Relaxed structures: P42/mnm CrO2(100) on I4/mmm WSi2(101)

4 cells of CrO2(100) on 4 of WSi2(101), with [010] along [11-1]; the film is strained by +2.8% and +2.2% in the plane and −2.8% along its normal. The learned potential PET-MAD placed the film on the substrate, for up to three pairs of terminations. DFT then relaxed up to 6 Å on each side of the interface, with the rest of the substrate held and the rest of the film rigid, and the same atoms of each slab alone.

The interface (24 Cr, 48 O, 32 Si and 16 W atoms), relaxed in r2SCAN+rVV10:
120
Lattice="-1.6018 4.2138 0 -11.2126 -4.2138 0 0 0 38.4" pbc="T T F"
Si -9.607 -1.161 7.044
Si -6.404 -1.161 7.044
Si -3.2 -1.161 7.044
Si -1.598 3.053 7.044
W -9.608 -3.601 7.989
W -8.007 0.613 7.989
W -4.803 0.613 7.989
W -1.599 0.613 7.989
Si -11.21 -1.814 8.885
Si -8.006 -1.814 8.885
Si -6.405 2.4 8.885
Si -3.201 2.4 8.885
Si -9.609 -0.004 9.877
Si -6.405 -0.004 9.877
Si -3.202 -0.004 9.877
Si -1.6 4.21 9.877
W -9.611 -2.421 10.907
W -8.009 1.793 10.907
W -4.805 1.793 10.907
W -1.602 1.793 10.907
Si -11.212 -0.623 11.867
Si -8.008 -0.623 11.867
Si -4.805 -0.623 11.867
Si -3.203 3.591 11.867
Si -11.21 -3.014 12.848
Si -9.607 1.198 12.853
Si -6.406 1.193 12.865
Si -3.213 1.192 12.859
W -9.608 -1.212 13.834
W -1.595 3.001 13.842
W -6.402 -1.224 13.851
W -4.812 2.991 13.858
Si -11.225 0.579 14.835
Si -1.591 0.574 14.836
Si -7.984 0.583 14.86
Si -4.827 0.565 14.874
Si -11.205 -1.855 15.81
Si -8.04 -1.84 15.776
Si -3.166 2.373 15.811
Si -6.45 2.375 15.913
W -3.178 -0.066 16.707
W -9.623 -0.047 16.714
W -6.45 -0.072 16.837
W -1.596 4.144 16.78
Si -9.599 -2.532 17.639
Si -1.578 1.627 17.618
Si -4.712 1.655 17.57
Si -8.118 1.711 17.775
O -9.647 -1.133 18.607
O -1.573 2.856 18.75
O -7.24 0.774 18.887
O -4.629 2.1 19.133
Cr -11.208 -1.576 20.142
Cr -5.639 0.654 20.144
Cr -2.883 1.684 20.135
Cr -8.382 -0.545 20.155
O -6.691 -0.779 20.802
O -3.915 0.29 20.774
O -1.133 1.324 20.758
O -9.515 -1.827 20.91
O -11.739 -0.169 21.148
O -8.946 0.862 21.137
O -6.153 1.926 21.292
O -3.325 3.001 21.263
Cr -9.015 -3.149 22.207
Cr -6.224 -2.07 22.208
Cr -3.422 -0.988 22.209
Cr -0.608 0.048 22.193
O -10.73 -2.854 23.01
O -7.919 -1.806 23.014
O -5.134 -0.711 23.011
O -2.322 0.344 23.009
O -10.123 -0.225 23.411
O -7.337 0.836 23.421
O -4.522 1.909 23.428
O -1.71 2.954 23.413
Cr -11.228 -1.539 24.309
Cr -8.422 -0.487 24.312
Cr -5.622 0.577 24.309
Cr -2.819 1.633 24.305
O -9.514 -1.829 25.137
O -6.711 -0.776 25.137
O -3.908 0.278 25.137
O -1.105 1.331 25.137
O -11.717 -0.249 25.588
O -8.914 0.805 25.588
O -6.111 1.858 25.588
O -3.307 2.912 25.588
Cr -9.03 -3.104 26.433
Cr -6.226 -2.051 26.433
Cr -3.423 -0.997 26.433
Cr -0.62 0.056 26.433
O -10.747 -2.799 27.278
O -7.944 -1.746 27.278
O -5.141 -0.692 27.278
O -2.338 0.361 27.278
O -10.147 -0.165 27.729
O -7.343 0.888 27.729
O -4.54 1.941 27.729
O -1.737 2.995 27.729
Cr -11.232 -1.524 28.575
Cr -8.429 -0.471 28.575
Cr -5.626 0.583 28.575
Cr -2.823 1.636 28.575
O -9.514 -1.829 29.42
O -6.711 -0.776 29.42
O -3.908 0.278 29.42
O -1.105 1.331 29.42
O -11.717 -0.249 29.871
O -8.914 0.805 29.871
O -6.111 1.858 29.871
O -3.307 2.912 29.871
Cr -9.03 -3.104 30.716
Cr -6.226 -2.051 30.716
Cr -3.423 -0.997 30.716
Cr -0.62 0.056 30.716
O -10.747 -2.799 31.562
O -7.944 -1.746 31.562
O -5.141 -0.692 31.562
O -2.338 0.361 31.562

The strained slab of P42/mnm CrO2(100) alone (24 Cr and 48 O atoms), relaxed in r2SCAN+rVV10:
72
Lattice="-1.6018 4.2138 0 -11.2126 -4.2138 0 0 0 25.6" pbc="T T F"
O -9.695 -0.48 6.543
O -7.075 0.499 6.548
O -4.089 1.629 6.541
O -1.47 2.609 6.546
Cr -8.252 -0.35 7.415
Cr -2.646 1.758 7.414
Cr -10.981 -1.594 7.575
Cr -5.372 0.514 7.576
O -9.214 -1.962 8.244
O -6.449 -0.924 8.246
O -3.606 0.145 8.246
O -0.844 1.182 8.247
O -11.468 -0.306 8.719
O -8.663 0.74 8.715
O -5.861 1.801 8.719
O -3.058 2.848 8.714
Cr -8.783 -3.164 9.623
Cr -5.972 -2.107 9.622
Cr -3.177 -1.057 9.623
Cr -0.365 0 9.622
O -10.486 -2.883 10.429
O -7.679 -1.84 10.444
O -4.88 -0.776 10.429
O -2.072 0.267 10.444
O -9.884 -0.252 10.876
O -7.082 0.802 10.874
O -4.278 1.855 10.876
O -1.476 2.909 10.876
Cr -10.983 -1.578 11.749
Cr -8.177 -0.532 11.743
Cr -5.377 0.529 11.749
Cr -2.571 1.575 11.744
O -9.267 -1.88 12.575
O -6.464 -0.827 12.575
O -3.661 0.227 12.575
O -0.858 1.28 12.575
O -11.47 -0.3 13.025
O -8.667 0.753 13.025
O -5.864 1.807 13.025
O -3.061 2.86 13.025
Cr -8.783 -3.155 13.871
Cr -5.979 -2.102 13.871
Cr -3.176 -1.048 13.871
Cr -0.373 0.005 13.871
O -10.5 -2.85 14.716
O -7.697 -1.797 14.716
O -4.894 -0.743 14.716
O -2.091 0.31 14.716
O -9.9 -0.217 15.167
O -7.097 0.837 15.167
O -4.293 1.89 15.167
O -1.49 2.944 15.167
Cr -10.985 -1.575 16.013
Cr -8.182 -0.522 16.013
Cr -5.379 0.532 16.013
Cr -2.576 1.585 16.013
O -9.267 -1.88 16.858
O -6.464 -0.827 16.858
O -3.661 0.227 16.858
O -0.858 1.28 16.858
O -11.47 -0.3 17.309
O -8.667 0.753 17.309
O -5.864 1.807 17.309
O -3.061 2.86 17.309
Cr -8.783 -3.155 18.154
Cr -5.979 -2.102 18.154
Cr -3.176 -1.048 18.154
Cr -0.373 0.005 18.154
O -10.5 -2.85 19
O -7.697 -1.797 19
O -4.894 -0.743 19
O -2.091 0.31 19
